Relaxed structures from a DFT study of Ta at the (11-23)[1-100] symmetric tilt grain boundary in hcp Ru

They can include metastable forms and reference structures, such as a clean host or a free molecule. Learned potentials proposed many of the starting structures, and made any amorphous part.

A periodic cell (Ru155Ta), relaxed in r2SCAN with the first 21 atoms held:
156
Lattice="7.0255 -5.8839 0 7.0255 5.8839 0 0 0 26.038" pbc="T T T"
Ru 4.684 -3.165 0
Ru 9.367 -3.165 0
Ru 7.025 2.719 0
Ru 1.209 0.243 0.578
Ru 5.892 0.243 0.578
Ru 10.576 0.243 0.578
Ru 6.915 -2.147 1.208
Ru 4.573 3.737 1.208
Ru 9.257 3.737 1.208
Ru 6.079 -4.632 1.687
Ru 3.737 1.252 1.687
Ru 8.42 1.252 1.687
Ru 7.972 -4.632 24.351
Ru 5.631 1.252 24.351
Ru 10.314 1.252 24.351
Ru 7.135 -2.147 24.83
Ru 4.794 3.737 24.83
Ru 9.478 3.737 24.83
Ru 3.475 0.243 25.46
Ru 8.159 0.243 25.46
Ru 12.842 0.243 25.46
Ru 4.514 -1.291 2.03
Ru 9.199 -1.292 2.031
Ru 6.857 4.593 2.029
Ru 8.399 -3.757 2.557
Ru 6.057 2.127 2.556
Ru 10.741 2.126 2.557
Ru 2.164 -0.33 3.076
Ru 6.847 -0.331 3.078
Ru 11.532 -0.331 3.077
Ru 6.058 -2.785 3.592
Ru 3.716 3.098 3.593
Ru 8.399 3.098 3.593
Ru 6.856 -5.277 4.076
Ru 4.514 0.607 4.075
Ru 9.197 0.608 4.075
Ru 3.72 -1.874 4.537
Ru 8.404 -1.876 4.538
Ru 6.062 4.009 4.536
Ru 2.157 1.542 5.029
Ru 6.841 1.541 5.028
Ru 11.524 1.543 5.028
Ru 1.38 -0.926 5.525
Ru 6.065 -0.926 5.523
Ru 10.748 -0.928 5.525
Ru 6.848 -3.405 6.011
Ru 4.505 2.482 6.015
Ru 9.188 2.479 6.014
Ru 3.714 0.001 6.502
Ru 8.396 -0.002 6.505
Ru 13.081 -0.001 6.5
Ru 4.503 -2.479 6.99
Ru 9.186 -2.481 6.998
Ru 6.846 3.401 6.997
Ru 1.377 0.925 7.483
Ru 6.061 0.926 7.485
Ru 10.744 0.926 7.482
Ru 2.15 -1.543 7.976
Ru 6.839 -1.539 7.978
Ru 11.517 -1.546 7.974
Ru 6.051 -4.007 8.453
Ru 3.714 1.866 8.476
Ru 8.395 1.869 8.474
Ru 4.502 -0.606 8.932
Ru 9.184 -0.611 8.927
Ru 6.849 5.271 8.932
Ru 3.706 -3.093 9.407
Ru 8.389 -3.1 9.427
Ru 6.053 2.787 9.412
Ru 2.153 0.324 9.933
Ru 6.827 0.323 9.939
Ru 11.525 0.328 9.929
Ru 6.032 -2.135 10.461
Ru 10.727 -2.126 10.453
Ru 8.39 3.751 10.457
Ru 6.833 -4.626 10.924
Ru 4.509 1.294 10.954
Ru 9.186 1.289 10.981
Ru 3.719 -1.253 11.332
Ru 8.388 -1.243 11.332
Ru 6.058 4.63 11.33
Ru 4.528 -3.752 11.798
Ru 9.259 -3.737 11.819
Ru 6.909 2.159 11.809
Ru 10.572 -0.26 12.428
Ru 1.201 -0.245 12.436
Ru 5.894 -0.228 12.421
Ta 7.023 -2.845 13.019
Ru 4.686 3.151 13.02
Ru 9.355 3.152 13.018
Ru 3.476 -0.261 13.612
Ru 8.15 -0.232 13.618
Ru 12.847 -0.247 13.603
Ru 9.517 -3.757 14.241
Ru 4.786 -3.74 14.219
Ru 7.135 2.155 14.23
Ru 10.324 -1.255 14.706
Ru 5.657 -1.245 14.706
Ru 7.985 4.628 14.709
Ru 7.211 -4.627 15.117
Ru 4.858 1.289 15.059
Ru 9.534 1.292 15.084
Ru 3.32 -2.126 15.586
Ru 8.014 -2.135 15.579
Ru 5.656 3.751 15.583
Ru 2.52 0.328 16.111
Ru 7.218 0.323 16.1
Ru 11.892 0.323 16.105
Ru 5.655 -3.101 16.611
Ru 10.339 -3.093 16.63
Ru 7.993 2.787 16.625
Ru 4.861 -0.611 17.112
Ru 9.544 -0.607 17.107
Ru 7.196 5.27 17.108
Ru 7.995 -4.007 17.586
Ru 5.651 1.869 17.564
Ru 10.332 1.866 17.562
Ru 2.528 -1.548 18.065
Ru 7.207 -1.54 18.062
Ru 11.895 -1.544 18.063
Ru 3.302 0.925 18.557
Ru 7.985 0.925 18.554
Ru 12.669 0.925 18.555
Ru 4.861 -2.482 19.04
Ru 9.545 -2.481 19.048
Ru 7.202 3.4 19.041
Ru 0.967 -0.001 19.538
Ru 5.652 -0.002 19.533
Ru 10.334 0.001 19.536
Ru 7.2 -3.407 20.027
Ru 4.859 2.477 20.024
Ru 9.543 2.48 20.023
Ru 3.301 -0.929 20.514
Ru 7.983 -0.927 20.516
Ru 12.669 -0.928 20.514
Ru 2.526 1.543 21.01
Ru 7.208 1.54 21.011
Ru 11.892 1.542 21.008
Ru 5.646 -1.875 21.501
Ru 10.33 -1.873 21.502
Ru 7.988 4.009 21.503
Ru 7.195 -5.278 21.962
Ru 4.853 0.607 21.962
Ru 9.535 0.607 21.963
Ru 7.993 -2.784 22.447
Ru 5.651 3.099 22.445
Ru 10.335 3.098 22.445
Ru 2.52 -0.332 22.961
Ru 7.205 -0.332 22.96
Ru 11.888 -0.331 22.962
Ru 5.653 -3.757 23.48
Ru 3.311 2.126 23.482
Ru 7.994 2.127 23.483
Ru 4.851 -1.293 24.01
Ru 9.537 -1.292 24.011
Ru 7.194 4.592 24.011

A periodic cell (Ru155Ta), relaxed in r2SCAN with the first 21 atoms held:
156
Lattice="7.0255 -5.8839 0 7.0255 5.8839 0 0 0 26.038" pbc="T T T"
Ru 4.684 -3.165 0
Ru 9.367 -3.165 0
Ru 7.025 2.719 0
Ru 1.209 0.243 0.578
Ru 5.892 0.243 0.578
Ru 10.576 0.243 0.578
Ru 6.915 -2.147 1.208
Ru 4.573 3.737 1.208
Ru 9.257 3.737 1.208
Ru 6.079 -4.632 1.687
Ru 3.737 1.252 1.687
Ru 8.42 1.252 1.687
Ru 7.972 -4.632 24.351
Ru 5.631 1.252 24.351
Ru 10.314 1.252 24.351
Ru 7.135 -2.147 24.83
Ru 4.794 3.737 24.83
Ru 9.478 3.737 24.83
Ru 3.475 0.243 25.46
Ru 8.159 0.243 25.46
Ru 12.842 0.243 25.46
Ru 4.516 -1.289 2.032
Ru 9.2 -1.29 2.031
Ru 6.858 4.595 2.03
Ru 8.4 -3.753 2.556
Ru 6.059 2.131 2.557
Ru 10.743 2.131 2.555
Ru 2.166 -0.327 3.078
Ru 6.849 -0.327 3.078
Ru 11.533 -0.327 3.078
Ru 6.061 -2.781 3.593
Ru 3.719 3.103 3.591
Ru 8.401 3.103 3.592
Ru 6.858 -5.267 4.075
Ru 4.518 0.614 4.076
Ru 9.2 0.616 4.075
Ru 3.724 -1.867 4.537
Ru 8.408 -1.867 4.536
Ru 6.066 4.016 4.534
Ru 2.162 1.55 5.027
Ru 6.844 1.551 5.027
Ru 11.527 1.553 5.029
Ru 1.387 -0.915 5.524
Ru 6.069 -0.918 5.526
Ru 10.753 -0.918 5.524
Ru 6.853 -3.393 6.011
Ru 4.512 2.489 6.012
Ru 9.196 2.491 6.011
Ru 3.723 0.01 6.507
Ru 8.403 0.015 6.503
Ru 13.087 0.01 6.508
Ru 4.509 -2.469 6.994
Ru 9.186 -2.463 6.991
Ru 6.852 3.418 6.992
Ru 1.384 0.936 7.476
Ru 6.065 0.942 7.483
Ru 10.75 0.936 7.484
Ru 2.16 -1.533 7.978
Ru 6.839 -1.524 7.98
Ru 11.528 -1.531 7.978
Ru 3.722 1.89 8.443
Ru 6.065 -4.001 8.465
Ru 8.412 1.889 8.463
Ru 9.193 -0.591 8.939
Ru 6.852 5.291 8.93
Ru 4.515 -0.596 8.955
Ru 3.717 -3.078 9.424
Ru 8.395 -3.072 9.418
Ru 6.068 2.808 9.416
Ru 2.172 0.358 9.919
Ru 6.858 0.35 9.939
Ru 11.53 0.353 9.925
Ru 8.399 3.783 10.421
Ru 6.059 -2.134 10.452
Ru 10.735 -2.099 10.45
Ru 4.487 1.329 10.91
Ru 6.853 -4.586 10.97
Ru 9.189 1.294 10.982
Ru 8.427 -1.253 11.339
Ru 6.042 4.667 11.331
Ru 3.694 -1.237 11.351
Ru 4.581 -3.713 11.819
Ru 9.262 -3.718 11.813
Ru 6.949 2.241 11.821
Ru 1.225 -0.254 12.393
Ru 10.597 -0.251 12.411
Ta 5.881 -0.198 12.447
Ru 7.011 -2.787 13.009
Ru 4.677 3.089 12.992
Ru 9.348 3.108 13.013
Ru 3.39 -0.323 13.712
Ru 8.135 -0.312 13.652
Ru 12.826 -0.301 13.651
Ru 4.791 -3.77 14.237
Ru 9.479 -3.773 14.231
Ru 7.128 2.109 14.235
Ru 5.649 -1.28 14.741
Ru 10.351 -1.274 14.696
Ru 7.997 4.617 14.702
Ru 7.193 -4.628 15.065
Ru 4.84 1.243 15.069
Ru 9.534 1.258 15.068
Ru 3.299 -2.162 15.59
Ru 7.989 -2.158 15.57
Ru 5.64 3.721 15.575
Ru 2.504 0.307 16.142
Ru 7.204 0.306 16.128
Ru 11.882 0.302 16.119
Ru 5.648 -3.126 16.629
Ru 10.326 -3.115 16.623
Ru 7.99 2.768 16.624
Ru 4.843 -0.624 17.117
Ru 9.532 -0.631 17.096
Ru 7.186 5.251 17.1
Ru 7.981 -4.032 17.573
Ru 10.323 1.847 17.576
Ru 5.642 1.853 17.571
Ru 2.521 -1.564 18.067
Ru 7.204 -1.565 18.061
Ru 11.887 -1.566 18.06
Ru 3.297 0.906 18.561
Ru 7.979 0.906 18.556
Ru 12.662 0.907 18.554
Ru 4.854 -2.499 19.05
Ru 9.538 -2.497 19.045
Ru 7.196 3.388 19.046
Ru 0.96 -0.014 19.536
Ru 5.646 -0.014 19.54
Ru 10.328 -0.014 19.534
Ru 7.195 -3.418 20.026
Ru 4.854 2.465 20.026
Ru 9.536 2.463 20.027
Ru 3.296 -0.94 20.517
Ru 7.98 -0.94 20.514
Ru 12.664 -0.942 20.516
Ru 2.521 1.531 21.011
Ru 7.205 1.531 21.011
Ru 11.889 1.53 21.01
Ru 5.643 -1.885 21.502
Ru 10.327 -1.884 21.501
Ru 7.985 4 21.501
Ru 7.191 -5.285 21.964
Ru 4.849 0.599 21.965
Ru 9.533 0.598 21.963
Ru 7.991 -2.791 22.447
Ru 5.648 3.094 22.447
Ru 10.332 3.093 22.448
Ru 2.517 -0.337 22.961
Ru 7.202 -0.337 22.96
Ru 11.885 -0.337 22.961
Ru 5.652 -3.762 23.482
Ru 3.309 2.122 23.483
Ru 7.994 2.122 23.482
Ru 4.85 -1.296 24.009
Ru 9.534 -1.295 24.01
Ru 7.193 4.589 24.01

A periodic cell (Ru155Ta), relaxed in r2SCAN with the first 21 atoms held:
156
Lattice="7.0255 -5.8839 0 7.0255 5.8839 0 0 0 26.038" pbc="T T T"
Ru 4.684 -3.165 0
Ru 9.367 -3.165 0
Ru 7.025 2.719 0
Ru 1.209 0.243 0.578
Ru 5.892 0.243 0.578
Ru 10.576 0.243 0.578
Ru 6.915 -2.147 1.208
Ru 4.573 3.737 1.208
Ru 9.257 3.737 1.208
Ru 6.079 -4.632 1.687
Ru 3.737 1.252 1.687
Ru 8.42 1.252 1.687
Ru 7.972 -4.632 24.351
Ru 5.631 1.252 24.351
Ru 10.314 1.252 24.351
Ru 7.135 -2.147 24.83
Ru 4.794 3.737 24.83
Ru 9.478 3.737 24.83
Ru 3.475 0.243 25.46
Ru 8.159 0.243 25.46
Ru 12.842 0.243 25.46
Ru 4.516 -1.293 2.031
Ru 9.199 -1.292 2.032
Ru 6.857 4.592 2.03
Ru 8.398 -3.759 2.556
Ru 6.056 2.125 2.557
Ru 10.739 2.124 2.557
Ru 2.162 -0.333 3.078
Ru 6.847 -0.333 3.077
Ru 11.53 -0.333 3.078
Ru 6.057 -2.787 3.591
Ru 3.715 3.095 3.593
Ru 8.4 3.098 3.593
Ru 6.854 -5.279 4.074
Ru 4.513 0.605 4.075
Ru 9.198 0.604 4.072
Ru 3.718 -1.876 4.537
Ru 8.402 -1.879 4.535
Ru 6.059 4.004 4.537
Ru 2.156 1.538 5.028
Ru 6.838 1.54 5.028
Ru 11.523 1.537 5.029
Ru 1.378 -0.932 5.52
Ru 6.062 -0.931 5.521
Ru 10.746 -0.933 5.526
Ru 6.846 -3.406 6.012
Ru 4.501 2.474 6.018
Ru 9.188 2.472 6.021
Ru 3.711 -0.006 6.504
Ru 8.395 -0.004 6.504
Ru 13.084 -0.003 6.502
Ru 4.502 -2.487 6.991
Ru 9.19 -2.479 6.989
Ru 6.841 3.395 6.988
Ru 1.375 0.923 7.481
Ru 6.055 0.915 7.477
Ru 10.74 0.919 7.481
Ru 2.143 -1.553 7.974
Ru 6.829 -1.551 7.971
Ru 11.514 -1.551 7.964
Ru 6.054 -4.02 8.469
Ru 3.706 1.86 8.484
Ru 8.396 1.863 8.465
Ru 4.507 -0.618 8.942
Ru 9.182 -0.62 8.94
Ru 6.843 5.275 8.939
Ru 3.703 -3.102 9.414
Ru 8.382 -3.105 9.427
Ru 6.041 2.784 9.414
Ru 2.162 0.289 9.907
Ru 6.829 0.327 9.896
Ru 11.522 0.333 9.923
Ru 10.739 -2.119 10.434
Ru 6.047 -2.15 10.473
Ru 8.385 3.743 10.455
Ru 6.772 -4.648 10.961
Ru 4.51 1.247 10.976
Ru 9.206 1.299 10.979
Ru 3.707 -1.257 11.337
Ru 8.339 -1.187 11.315
Ru 6.038 4.6 11.333
Ru 4.541 -3.75 11.819
Ru 6.915 2.125 11.806
Ta 9.256 -3.732 11.865
Ru 1.197 -0.281 12.403
Ru 5.914 -0.286 12.407
Ru 10.572 -0.287 12.4
Ru 7.047 -2.753 13.02
Ru 9.361 3.15 13.03
Ru 4.728 3.131 13.075
Ru 8.16 -0.253 13.625
Ru 12.833 -0.261 13.602
Ru 3.471 -0.242 13.61
Ru 4.795 -3.735 14.227
Ru 7.142 2.151 14.232
Ru 9.518 -3.73 14.314
Ru 5.651 -1.242 14.707
Ru 10.336 -1.239 14.702
Ru 7.987 4.643 14.714
Ru 7.194 -4.597 15.052
Ru 4.866 1.284 15.078
Ru 9.541 1.297 15.069
Ru 3.319 -2.128 15.586
Ru 7.992 -2.121 15.594
Ru 5.664 3.755 15.596
Ru 2.533 0.321 16.124
Ru 7.211 0.337 16.113
Ru 11.894 0.334 16.105
Ru 5.66 -3.092 16.616
Ru 8 2.792 16.622
Ru 10.354 -3.076 16.652
Ru 4.86 -0.609 17.102
Ru 9.543 -0.602 17.103
Ru 7.2 5.28 17.107
Ru 7.993 -4.007 17.571
Ru 5.654 1.877 17.576
Ru 10.336 1.875 17.568
Ru 2.531 -1.542 18.063
Ru 7.214 -1.543 18.06
Ru 11.9 -1.54 18.065
Ru 3.305 0.926 18.562
Ru 7.989 0.927 18.557
Ru 12.672 0.928 18.554
Ru 4.864 -2.475 19.045
Ru 7.207 3.407 19.047
Ru 9.544 -2.478 19.052
Ru 0.97 0.004 19.536
Ru 5.653 0.003 19.536
Ru 10.336 0.004 19.537
Ru 7.203 -3.403 20.024
Ru 4.861 2.481 20.028
Ru 9.545 2.481 20.026
Ru 3.303 -0.927 20.515
Ru 7.985 -0.924 20.516
Ru 12.67 -0.925 20.516
Ru 2.528 1.544 21.012
Ru 7.211 1.546 21.012
Ru 11.895 1.545 21.009
Ru 5.648 -1.872 21.502
Ru 10.331 -1.871 21.503
Ru 7.989 4.012 21.502
Ru 7.196 -5.274 21.963
Ru 4.854 0.61 21.963
Ru 9.538 0.611 21.964
Ru 7.994 -2.783 22.447
Ru 5.652 3.1 22.447
Ru 10.336 3.099 22.447
Ru 2.521 -0.332 22.961
Ru 7.205 -0.331 22.961
Ru 11.889 -0.33 22.961
Ru 5.653 -3.756 23.482
Ru 3.311 2.127 23.483
Ru 7.994 2.128 23.482
Ru 4.852 -1.292 24.01
Ru 9.536 -1.292 24.012
Ru 7.195 4.593 24.011

A periodic cell (Ru155Ta), relaxed in r2SCAN with the first 21 atoms held:
156
Lattice="7.0255 -5.8839 0 7.0255 5.8839 0 0 0 26.038" pbc="T T T"
Ru 4.684 -3.165 0
Ru 9.367 -3.165 0
Ru 7.025 2.719 0
Ru 1.209 0.243 0.578
Ru 5.892 0.243 0.578
Ru 10.576 0.243 0.578
Ru 6.915 -2.147 1.208
Ru 4.573 3.737 1.208
Ru 9.257 3.737 1.208
Ru 6.079 -4.632 1.687
Ru 3.737 1.252 1.687
Ru 8.42 1.252 1.687
Ru 7.972 -4.632 24.351
Ru 5.631 1.252 24.351
Ru 10.314 1.252 24.351
Ru 7.135 -2.147 24.83
Ru 4.794 3.737 24.83
Ru 9.478 3.737 24.83
Ru 3.475 0.243 25.46
Ru 8.159 0.243 25.46
Ru 12.842 0.243 25.46
Ru 4.518 -1.291 2.031
Ru 9.201 -1.29 2.031
Ru 6.86 4.593 2.031
Ru 8.402 -3.757 2.557
Ru 6.061 2.129 2.556
Ru 10.743 2.128 2.555
Ru 2.168 -0.33 3.079
Ru 6.851 -0.331 3.079
Ru 11.536 -0.329 3.076
Ru 6.063 -2.784 3.594
Ru 3.723 3.1 3.594
Ru 8.404 3.099 3.591
Ru 6.864 -5.272 4.075
Ru 4.522 0.609 4.075
Ru 9.205 0.61 4.073
Ru 3.728 -1.872 4.537
Ru 8.412 -1.872 4.537
Ru 6.071 4.011 4.537
Ru 2.166 1.547 5.023
Ru 6.85 1.542 5.03
Ru 11.534 1.545 5.024
Ru 1.391 -0.926 5.53
Ru 6.076 -0.926 5.528
Ru 10.758 -0.922 5.524
Ru 6.859 -3.403 6.017
Ru 4.515 2.484 6.012
Ru 9.2 2.483 6.019
Ru 3.727 0 6.5
Ru 8.407 0.01 6.499
Ru 13.093 0.004 6.501
Ru 4.517 -2.482 6.997
Ru 9.197 -2.476 6.994
Ru 6.861 3.406 6.993
Ru 1.393 0.924 7.477
Ru 6.078 0.928 7.474
Ru 10.762 0.933 7.477
Ru 2.163 -1.541 7.973
Ru 6.857 -1.538 7.99
Ru 11.533 -1.533 7.973
Ru 6.067 -4.008 8.479
Ru 3.729 1.882 8.463
Ru 8.415 1.868 8.48
Ru 4.526 -0.601 8.934
Ru 9.211 -0.608 8.94
Ru 6.864 5.278 8.941
Ru 3.724 -3.085 9.411
Ru 8.399 -3.119 9.409
Ru 6.067 2.809 9.411
Ru 2.173 0.321 9.92
Ru 6.85 0.343 9.923
Ru 11.529 0.332 9.938
Ru 10.805 -2.142 10.448
Ru 6.057 -2.137 10.452
Ru 8.393 3.772 10.452
Ru 4.536 1.299 10.949
Ru 6.876 -4.591 10.989
Ru 9.226 1.341 10.953
Ru 3.724 -1.244 11.338
Ta 8.404 -1.295 11.406
Ru 6.066 4.643 11.35
Ru 9.294 -3.792 11.813
Ru 4.585 -3.719 11.813
Ru 6.933 2.145 11.81
Ru 1.217 -0.273 12.428
Ru 5.854 -0.217 12.445
Ru 10.601 -0.239 12.417
Ru 4.674 3.136 13.012
Ru 9.367 3.13 13.024
Ru 6.999 -2.791 13.056
Ru 3.451 -0.285 13.636
Ru 12.844 -0.264 13.634
Ru 8.064 -0.274 13.709
Ru 9.456 -3.754 14.228
Ru 4.768 -3.747 14.241
Ru 7.119 2.159 14.233
Ru 5.649 -1.251 14.712
Ru 10.298 -1.266 14.692
Ru 7.967 4.625 14.71
Ru 7.187 -4.614 15.092
Ru 4.838 1.278 15.059
Ru 9.529 1.277 15.057
Ru 3.292 -2.138 15.593
Ru 7.983 -2.149 15.593
Ru 5.633 3.75 15.586
Ru 2.505 0.322 16.114
Ru 7.181 0.333 16.137
Ru 11.863 0.317 16.11
Ru 5.634 -3.108 16.621
Ru 10.321 -3.102 16.618
Ru 7.981 2.785 16.621
Ru 4.839 -0.616 17.102
Ru 9.523 -0.613 17.101
Ru 7.18 5.269 17.105
Ru 7.976 -4.023 17.579
Ru 5.629 1.866 17.569
Ru 10.314 1.865 17.566
Ru 2.512 -1.552 18.062
Ru 7.195 -1.553 18.065
Ru 11.879 -1.55 18.061
Ru 3.289 0.92 18.557
Ru 7.973 0.918 18.56
Ru 12.653 0.92 18.555
Ru 4.846 -2.486 19.044
Ru 9.532 -2.485 19.044
Ru 7.188 3.397 19.046
Ru 0.954 -0.004 19.537
Ru 5.638 -0.004 19.535
Ru 10.32 -0.004 19.534
Ru 7.188 -3.41 20.027
Ru 4.848 2.474 20.025
Ru 9.531 2.475 20.025
Ru 3.29 -0.93 20.514
Ru 7.974 -0.933 20.515
Ru 12.658 -0.932 20.515
Ru 2.516 1.539 21.01
Ru 7.2 1.539 21.011
Ru 11.883 1.538 21.009
Ru 5.638 -1.876 21.502
Ru 10.323 -1.877 21.501
Ru 7.98 4.007 21.502
Ru 7.187 -5.279 21.964
Ru 4.846 0.605 21.963
Ru 9.529 0.605 21.963
Ru 7.987 -2.787 22.446
Ru 5.645 3.097 22.446
Ru 10.329 3.096 22.446
Ru 2.516 -0.334 22.96
Ru 7.199 -0.334 22.961
Ru 11.883 -0.334 22.96
Ru 5.65 -3.759 23.482
Ru 3.308 2.125 23.482
Ru 7.992 2.125 23.483
Ru 4.85 -1.293 24.009
Ru 9.534 -1.294 24.009
Ru 7.192 4.591 24.011

A periodic cell (Ru155Ta), relaxed in r2SCAN with the first 21 atoms held:
156
Lattice="7.0255 -5.8839 0 7.0255 5.8839 0 0 0 26.038" pbc="T T T"
Ru 4.684 -3.165 0
Ru 9.367 -3.165 0
Ru 7.025 2.719 0
Ru 1.209 0.243 0.578
Ru 5.892 0.243 0.578
Ru 10.576 0.243 0.578
Ru 6.915 -2.147 1.208
Ru 4.573 3.737 1.208
Ru 9.257 3.737 1.208
Ru 6.079 -4.632 1.687
Ru 3.737 1.252 1.687
Ru 8.42 1.252 1.687
Ru 7.972 -4.632 24.351
Ru 5.631 1.252 24.351
Ru 10.314 1.252 24.351
Ru 7.135 -2.147 24.83
Ru 4.794 3.737 24.83
Ru 9.478 3.737 24.83
Ru 3.475 0.243 25.46
Ru 8.159 0.243 25.46
Ru 12.842 0.243 25.46
Ru 4.516 -1.29 2.029
Ru 9.199 -1.29 2.031
Ru 6.858 4.592 2.032
Ru 8.399 -3.757 2.557
Ru 6.058 2.129 2.559
Ru 10.742 2.129 2.556
Ru 2.163 -0.329 3.078
Ru 6.849 -0.33 3.077
Ru 11.53 -0.329 3.078
Ru 6.058 -2.783 3.59
Ru 3.716 3.099 3.592
Ru 8.399 3.101 3.592
Ru 6.856 -5.274 4.075
Ru 4.514 0.612 4.078
Ru 9.198 0.612 4.075
Ru 3.72 -1.872 4.534
Ru 8.405 -1.873 4.539
Ru 6.063 4.012 4.533
Ru 2.157 1.543 5.031
Ru 6.84 1.543 5.037
Ru 11.526 1.547 5.027
Ru 1.382 -0.925 5.527
Ru 6.066 -0.925 5.529
Ru 10.752 -0.922 5.523
Ru 6.853 -3.398 6.01
Ru 4.507 2.481 6.012
Ru 9.19 2.484 6.014
Ru 3.715 0.001 6.508
Ru 8.397 0.001 6.505
Ru 13.085 0.005 6.506
Ru 4.497 -2.466 6.986
Ru 9.188 -2.475 6.985
Ru 6.845 3.404 6.992
Ru 1.375 0.931 7.489
Ru 6.066 0.927 7.481
Ru 10.746 0.934 7.479
Ru 2.15 -1.541 7.989
Ru 6.836 -1.55 7.993
Ru 11.522 -1.533 7.978
Ru 6.055 -4.009 8.458
Ru 3.714 1.878 8.467
Ru 8.4 1.872 8.476
Ru 4.504 -0.599 8.931
Ru 9.188 -0.593 8.932
Ru 6.855 5.27 8.939
Ru 3.712 -3.092 9.422
Ru 8.408 -3.086 9.408
Ru 6.054 2.787 9.415
Ru 2.157 0.328 9.925
Ru 6.849 0.34 9.925
Ru 11.499 0.333 9.922
Ru 10.737 -2.122 10.443
Ru 6.035 -2.093 10.45
Ru 8.382 3.763 10.47
Ta 6.819 -4.593 11.046
Ru 4.526 1.292 10.968
Ru 9.185 1.283 10.986
Ru 8.402 -1.268 11.336
Ru 3.694 -1.233 11.344
Ru 6.039 4.598 11.346
Ru 4.511 -3.714 11.823
Ru 9.32 -3.716 11.83
Ru 6.915 2.131 11.82
Ru 5.888 -0.256 12.428
Ru 10.583 -0.26 12.41
Ru 1.223 -0.241 12.442
Ru 4.673 3.106 13.036
Ru 7.072 -2.715 13.079
Ru 9.366 3.145 13.064
Ru 3.476 -0.266 13.633
Ru 8.15 -0.262 13.619
Ru 12.818 -0.317 13.643
Ru 4.827 -3.748 14.225
Ru 7.138 2.135 14.235
Ru 9.472 -3.747 14.251
Ru 10.33 -1.256 14.704
Ru 5.652 -1.247 14.716
Ru 7.989 4.619 14.717
Ru 7.194 -4.622 15.05
Ru 4.857 1.274 15.072
Ru 9.546 1.279 15.052
Ru 3.323 -2.146 15.58
Ru 7.996 -2.136 15.602
Ru 5.652 3.739 15.592
Ru 2.524 0.316 16.12
Ru 7.209 0.325 16.116
Ru 11.888 0.318 16.112
Ru 5.655 -3.103 16.622
Ru 10.338 -3.104 16.624
Ru 7.998 2.776 16.622
Ru 4.855 -0.617 17.106
Ru 9.54 -0.617 17.103
Ru 7.195 5.265 17.108
Ru 7.988 -4.022 17.565
Ru 5.649 1.863 17.572
Ru 10.332 1.864 17.568
Ru 2.527 -1.553 18.059
Ru 7.209 -1.554 18.063
Ru 11.893 -1.552 18.064
Ru 3.301 0.919 18.556
Ru 7.986 0.917 18.556
Ru 12.668 0.918 18.554
Ru 4.86 -2.487 19.044
Ru 9.542 -2.487 19.045
Ru 7.202 3.398 19.046
Ru 0.966 -0.006 19.535
Ru 5.649 -0.005 19.536
Ru 10.333 -0.006 19.535
Ru 7.2 -3.412 20.024
Ru 4.858 2.474 20.025
Ru 9.542 2.472 20.024
Ru 3.3 -0.933 20.514
Ru 7.984 -0.933 20.515
Ru 12.668 -0.932 20.514
Ru 2.525 1.538 21.009
Ru 7.208 1.537 21.009
Ru 11.892 1.538 21.009
Ru 5.646 -1.878 21.501
Ru 10.329 -1.878 21.501
Ru 7.988 4.006 21.501
Ru 7.194 -5.279 21.963
Ru 4.852 0.604 21.963
Ru 9.536 0.605 21.963
Ru 7.992 -2.788 22.446
Ru 5.65 3.096 22.446
Ru 10.335 3.096 22.445
Ru 2.52 -0.334 22.96
Ru 7.204 -0.334 22.961
Ru 11.887 -0.334 22.96
Ru 5.652 -3.759 23.482
Ru 3.31 2.125 23.482
Ru 7.994 2.125 23.481
Ru 4.852 -1.293 24.009
Ru 9.536 -1.293 24.01
Ru 7.193 4.59 24.009
